Relaxed structures from a DFT study of the etch step *RuF3 + *F → RuF4(g) (the Ru is an adatom, and takes F from the terrace) on Ru(0001) with 4.0 F per nm² on its terrace

They can include metastable forms and reference structures, such as a clean host or a free molecule. Learned potentials proposed many of the starting structures, and made any amorphous part.

A slab (F7Ru65), relaxed in r2SCAN+rVV10 with the first 32 atoms held:
72
Lattice="10.788 0 0 -5.394 9.3427 0 0 0 22.5" pbc="T T F"
Ru 0 1.557 6
Ru 2.697 1.557 6
Ru 5.394 1.557 6
Ru 8.091 1.557 6
Ru -1.348 3.893 6
Ru 1.349 3.893 6
Ru 4.046 3.893 6
Ru 6.743 3.893 6
Ru -2.697 6.229 6
Ru 0 6.229 6
Ru 2.697 6.229 6
Ru 5.394 6.229 6
Ru -4.045 8.564 6
Ru -1.348 8.564 6
Ru 1.349 8.564 6
Ru 4.046 8.564 6
Ru 1.349 0.779 8.126
Ru 4.045 0.779 8.126
Ru 6.743 0.779 8.126
Ru 9.44 0.779 8.126
Ru 0 3.114 8.126
Ru 2.697 3.114 8.126
Ru 5.394 3.114 8.126
Ru 8.091 3.114 8.126
Ru -1.348 5.45 8.126
Ru 1.349 5.45 8.126
Ru 4.046 5.45 8.126
Ru 6.743 5.45 8.126
Ru -2.697 7.786 8.126
Ru 0 7.786 8.126
Ru 2.697 7.786 8.126
Ru 5.394 7.786 8.126
Ru 6.743 3.895 10.227
Ru -2.704 6.23 10.237
Ru -1.366 8.576 10.244
Ru 0 1.563 10.254
Ru 2.693 1.55 10.297
Ru 5.388 1.563 10.25
Ru 8.099 1.562 10.293
Ru -1.335 3.888 10.277
Ru 1.347 3.893 10.263
Ru 4.034 3.886 10.261
Ru -0.003 6.228 10.255
Ru 2.697 6.223 10.257
Ru 5.401 6.244 10.26
Ru -4.039 8.576 10.255
Ru 1.365 8.559 10.264
Ru 4.034 8.556 10.257
Ru 1.313 0.771 12.303
Ru 4.087 0.768 12.295
Ru 6.711 0.76 12.287
Ru 9.477 0.764 12.302
Ru -0.011 3.143 12.304
Ru 2.689 3.132 12.336
Ru 5.422 3.148 12.289
Ru 8.073 3.139 12.309
Ru 4.113 5.418 12.322
Ru 6.723 5.414 12.284
Ru -1.342 5.491 12.313
Ru -2.674 7.734 12.296
Ru -0.011 7.827 12.26
Ru 5.417 7.83 12.291
Ru 1.245 5.39 12.351
Ru 2.704 7.817 12.353
F 5.403 0.056 13.928
F 6.772 3.849 13.935
F 5.383 9.319 13.939
F -1.866 6.745 13.988
Ru 2.687 5.796 14.203
F 2.709 3.722 14.326
F 2.684 7.784 14.416
F 2.677 5.639 16.047

A slab (F7Ru65), relaxed in r2SCAN+rVV10 with the first 32 atoms held:
72
Lattice="10.788 0 0 -5.394 9.3427 0 0 0 22.5" pbc="T T F"
Ru 0 1.557 6
Ru 2.697 1.557 6
Ru 5.394 1.557 6
Ru 8.091 1.557 6
Ru -1.348 3.893 6
Ru 1.349 3.893 6
Ru 4.046 3.893 6
Ru 6.743 3.893 6
Ru -2.697 6.229 6
Ru 0 6.229 6
Ru 2.697 6.229 6
Ru 5.394 6.229 6
Ru -4.045 8.564 6
Ru -1.348 8.564 6
Ru 1.349 8.564 6
Ru 4.046 8.564 6
Ru 1.349 0.779 8.126
Ru 4.045 0.779 8.126
Ru 6.743 0.779 8.126
Ru 9.44 0.779 8.126
Ru 0 3.114 8.126
Ru 2.697 3.114 8.126
Ru 5.394 3.114 8.126
Ru 8.091 3.114 8.126
Ru -1.348 5.45 8.126
Ru 1.349 5.45 8.126
Ru 4.046 5.45 8.126
Ru 6.743 5.45 8.126
Ru -2.697 7.786 8.126
Ru 0 7.786 8.126
Ru 2.697 7.786 8.126
Ru 5.394 7.786 8.126
Ru 5.395 1.559 10.241
Ru -2.703 6.215 10.234
Ru -0.003 6.221 10.24
Ru 5.399 6.234 10.233
Ru 2.687 1.543 10.269
Ru 8.09 1.55 10.252
Ru 0.002 1.552 10.255
Ru -1.348 3.899 10.258
Ru 1.353 3.892 10.265
Ru 4.044 3.885 10.253
Ru 6.741 3.893 10.282
Ru 2.69 6.232 10.261
Ru -4.052 8.58 10.267
Ru -1.356 8.579 10.252
Ru 1.366 8.561 10.282
Ru 4.038 8.557 10.303
Ru 1.354 0.783 12.298
Ru 4.09 0.797 12.306
Ru 6.686 0.784 12.31
Ru 9.437 0.809 12.3
Ru -0.032 3.117 12.305
Ru 2.695 3.113 12.321
Ru 5.399 3.145 12.289
Ru 8.106 3.101 12.298
Ru 1.257 5.39 12.346
Ru 4.12 5.397 12.324
Ru -1.332 5.487 12.307
Ru 6.693 5.489 12.315
Ru -2.683 7.782 12.274
Ru -0.028 7.766 12.262
Ru 5.448 7.775 12.308
Ru 2.697 7.82 12.37
F -1.328 2.339 13.929
F -1.339 6.935 13.923
F 5.393 0.653 13.998
F 6.424 6.833 13.983
Ru 2.686 5.758 14.203
F 2.718 3.685 14.316
F 2.66 7.741 14.438
F 2.684 5.572 16.044

A slab (F7Ru65), relaxed in r2SCAN+rVV10 with the first 32 atoms held:
72
Lattice="10.788 0 0 -5.394 9.3427 0 0 0 22.5" pbc="T T F"
Ru 0 1.557 6
Ru 2.697 1.557 6
Ru 5.394 1.557 6
Ru 8.091 1.557 6
Ru -1.348 3.893 6
Ru 1.349 3.893 6
Ru 4.046 3.893 6
Ru 6.743 3.893 6
Ru -2.697 6.229 6
Ru 0 6.229 6
Ru 2.697 6.229 6
Ru 5.394 6.229 6
Ru -4.045 8.564 6
Ru -1.348 8.564 6
Ru 1.349 8.564 6
Ru 4.046 8.564 6
Ru 1.349 0.779 8.126
Ru 4.045 0.779 8.126
Ru 6.743 0.779 8.126
Ru 9.44 0.779 8.126
Ru 0 3.114 8.126
Ru 2.697 3.114 8.126
Ru 5.394 3.114 8.126
Ru 8.091 3.114 8.126
Ru -1.348 5.45 8.126
Ru 1.349 5.45 8.126
Ru 4.046 5.45 8.126
Ru 6.743 5.45 8.126
Ru -2.697 7.786 8.126
Ru 0 7.786 8.126
Ru 2.697 7.786 8.126
Ru 5.394 7.786 8.126
Ru 0.006 1.565 10.244
Ru 5.395 1.553 10.229
Ru -2.707 6.222 10.24
Ru 0.001 6.228 10.228
Ru -1.361 8.582 10.246
Ru 2.689 1.545 10.281
Ru 8.081 1.551 10.266
Ru -1.344 3.9 10.259
Ru 1.348 3.894 10.265
Ru 4.046 3.9 10.261
Ru 6.733 3.907 10.276
Ru 2.69 6.225 10.26
Ru 5.402 6.233 10.258
Ru 4.038 8.544 10.278
Ru -4.045 8.567 10.26
Ru 1.363 8.56 10.294
Ru 1.315 0.743 12.302
Ru 4.07 0.806 12.293
Ru 6.702 0.793 12.304
Ru 9.438 0.776 12.276
Ru -0.049 3.134 12.308
Ru 2.684 3.133 12.315
Ru 5.396 3.115 12.316
Ru 8.124 3.127 12.295
Ru 1.251 5.401 12.345
Ru 4.163 5.397 12.349
Ru -1.339 5.496 12.295
Ru 6.712 5.451 12.303
Ru -2.668 7.756 12.284
Ru -0.044 7.78 12.272
Ru 5.438 7.812 12.308
Ru 2.69 7.813 12.362
F 5.383 1.59 13.925
F -1.327 2.536 13.941
F -1.377 7.024 13.931
F -5.207 9.233 13.95
Ru 2.678 5.758 14.199
F 2.704 3.684 14.308
F 2.665 7.742 14.429
F 2.655 5.578 16.042

A slab (F7Ru65), relaxed in r2SCAN+rVV10 with the first 32 atoms held:
72
Lattice="10.788 0 0 -5.394 9.3427 0 0 0 22.5" pbc="T T F"
Ru 0 1.557 6
Ru 2.697 1.557 6
Ru 5.394 1.557 6
Ru 8.091 1.557 6
Ru -1.348 3.893 6
Ru 1.349 3.893 6
Ru 4.046 3.893 6
Ru 6.743 3.893 6
Ru -2.697 6.229 6
Ru 0 6.229 6
Ru 2.697 6.229 6
Ru 5.394 6.229 6
Ru -4.045 8.564 6
Ru -1.348 8.564 6
Ru 1.349 8.564 6
Ru 4.046 8.564 6
Ru 1.349 0.779 8.126
Ru 4.045 0.779 8.126
Ru 6.743 0.779 8.126
Ru 9.44 0.779 8.126
Ru 0 3.114 8.126
Ru 2.697 3.114 8.126
Ru 5.394 3.114 8.126
Ru 8.091 3.114 8.126
Ru -1.348 5.45 8.126
Ru 1.349 5.45 8.126
Ru 4.046 5.45 8.126
Ru 6.743 5.45 8.126
Ru -2.697 7.786 8.126
Ru 0 7.786 8.126
Ru 2.697 7.786 8.126
Ru 5.394 7.786 8.126
Ru 5.384 1.556 10.25
Ru -1.363 3.889 10.247
Ru 0.002 6.237 10.242
Ru -4.049 8.571 10.234
Ru 1.339 8.558 10.244
Ru 4.04 8.56 10.241
Ru 0.002 1.564 10.28
Ru 2.689 1.566 10.257
Ru 8.08 1.574 10.253
Ru 1.347 3.888 10.252
Ru 4.047 3.902 10.281
Ru 6.73 3.901 10.284
Ru -2.704 6.232 10.251
Ru 2.692 6.229 10.3
Ru 5.382 6.219 10.291
Ru -1.358 8.573 10.259
Ru 1.339 0.748 12.324
Ru 6.74 0.725 12.285
Ru 4.049 0.77 12.28
Ru 9.397 0.782 12.265
Ru 2.676 3.092 12.288
Ru 8.095 3.116 12.332
Ru -0.004 3.157 12.296
Ru 1.309 5.435 12.296
Ru -1.298 5.462 12.279
Ru -2.674 7.785 12.27
Ru -0.034 7.807 12.278
Ru 2.677 7.835 12.292
Ru 5.419 7.848 12.287
Ru 5.307 3.063 12.373
Ru 4.028 5.448 12.351
Ru 6.745 5.544 12.368
F -0.035 4.662 13.939
F 2.666 9.337 13.93
F -4.833 8.996 14
F 5.106 2.546 14.432
F 7.901 3.239 14.405
Ru 6.137 4.248 14.393
F 4.369 5.25 14.429
F 7.113 5.988 14.41

A slab (F7Ru65), relaxed in r2SCAN+rVV10 with the first 32 atoms held:
72
Lattice="10.788 0 0 -5.394 9.3427 0 0 0 22.5" pbc="T T F"
Ru 0 1.557 6
Ru 2.697 1.557 6
Ru 5.394 1.557 6
Ru 8.091 1.557 6
Ru -1.348 3.893 6
Ru 1.349 3.893 6
Ru 4.046 3.893 6
Ru 6.743 3.893 6
Ru -2.697 6.229 6
Ru 0 6.229 6
Ru 2.697 6.229 6
Ru 5.394 6.229 6
Ru -4.045 8.564 6
Ru -1.348 8.564 6
Ru 1.349 8.564 6
Ru 4.046 8.564 6
Ru 1.349 0.779 8.126
Ru 4.045 0.779 8.126
Ru 6.743 0.779 8.126
Ru 9.44 0.779 8.126
Ru 0 3.114 8.126
Ru 2.697 3.114 8.126
Ru 5.394 3.114 8.126
Ru 8.091 3.114 8.126
Ru -1.348 5.45 8.126
Ru 1.349 5.45 8.126
Ru 4.046 5.45 8.126
Ru 6.743 5.45 8.126
Ru -2.697 7.786 8.126
Ru 0 7.786 8.126
Ru 2.697 7.786 8.126
Ru 5.394 7.786 8.126
Ru 2.691 1.562 10.23
Ru 5.389 1.558 10.232
Ru 1.352 3.89 10.244
Ru -0.012 6.244 10.241
Ru 1.349 8.56 10.24
Ru -0.013 1.549 10.263
Ru 8.09 1.565 10.261
Ru -1.37 3.895 10.255
Ru 4.047 3.905 10.289
Ru 6.73 3.899 10.28
Ru -2.702 6.237 10.252
Ru 2.699 6.237 10.278
Ru 5.389 6.225 10.28
Ru -4.058 8.564 10.261
Ru -1.369 8.561 10.269
Ru 4.046 8.565 10.271
Ru 1.355 0.801 12.321
Ru 4.049 0.777 12.261
Ru 6.753 0.768 12.265
Ru 9.432 0.779 12.295
Ru 2.659 3.048 12.289
Ru -0.037 3.134 12.269
Ru 8.098 3.099 12.34
Ru 1.306 5.429 12.261
Ru -1.308 5.461 12.283
Ru 4.034 5.467 12.345
Ru -2.699 7.785 12.283
Ru 0.033 7.807 12.304
Ru 2.651 7.813 12.317
Ru 5.38 7.829 12.294
Ru 5.328 3.068 12.363
Ru 6.744 5.544 12.377
F -0.037 4.71 13.917
F 2.026 1.966 14.003
F 1.316 7.79 14.006
F 5.133 2.512 14.41
F 7.841 3.261 14.415
Ru 6.083 4.267 14.402
F 4.323 5.283 14.424
F 7.01 6.032 14.432

A slab (F7Ru65), relaxed in r2SCAN+rVV10 with the first 32 atoms held:
72
Lattice="10.788 0 0 -5.394 9.3427 0 0 0 22.5" pbc="T T F"
Ru 0 1.557 6
Ru 2.697 1.557 6
Ru 5.394 1.557 6
Ru 8.091 1.557 6
Ru -1.348 3.893 6
Ru 1.349 3.893 6
Ru 4.046 3.893 6
Ru 6.743 3.893 6
Ru -2.697 6.229 6
Ru 0 6.229 6
Ru 2.697 6.229 6
Ru 5.394 6.229 6
Ru -4.045 8.564 6
Ru -1.348 8.564 6
Ru 1.349 8.564 6
Ru 4.046 8.564 6
Ru 1.349 0.779 8.126
Ru 4.045 0.779 8.126
Ru 6.743 0.779 8.126
Ru 9.44 0.779 8.126
Ru 0 3.114 8.126
Ru 2.697 3.114 8.126
Ru 5.394 3.114 8.126
Ru 8.091 3.114 8.126
Ru -1.348 5.45 8.126
Ru 1.349 5.45 8.126
Ru 4.046 5.45 8.126
Ru 6.743 5.45 8.126
Ru -2.697 7.786 8.126
Ru 0 7.786 8.126
Ru 2.697 7.786 8.126
Ru 5.394 7.786 8.126
Ru -0.001 1.551 10.232
Ru 5.383 1.569 10.242
Ru 6.734 3.893 10.224
Ru 2.687 6.227 10.226
Ru 5.402 6.234 10.247
Ru -1.361 8.564 10.25
Ru 4.037 8.579 10.249
Ru 2.683 1.568 10.281
Ru 8.095 1.56 10.265
Ru -1.345 3.894 10.28
Ru 1.338 3.899 10.284
Ru 4.029 3.882 10.289
Ru -2.709 6.242 10.265
Ru -0.003 6.222 10.297
Ru -4.046 8.57 10.268
Ru 1.343 8.563 10.255
Ru 1.337 0.744 12.293
Ru 4.051 0.769 12.29
Ru 6.71 0.761 12.286
Ru 9.451 0.792 12.276
Ru 2.697 3.101 12.348
Ru 5.418 3.139 12.291
Ru 8.036 3.124 12.29
Ru 6.744 5.425 12.29
Ru -1.375 5.471 12.332
Ru 4.053 5.496 12.269
Ru -2.726 7.802 12.289
Ru -0.025 7.842 12.29
Ru 2.732 7.775 12.269
Ru 5.366 7.791 12.298
Ru -0.058 3.067 12.37
Ru 1.342 5.523 12.387
F 5.42 0.009 13.935
F 6.734 3.918 13.936
F 4.095 7.002 13.919
F -0.324 2.51 14.432
F 2.409 3.255 14.43
Ru 0.643 4.254 14.412
F -1.12 5.263 14.414
F 1.573 6.005 14.43
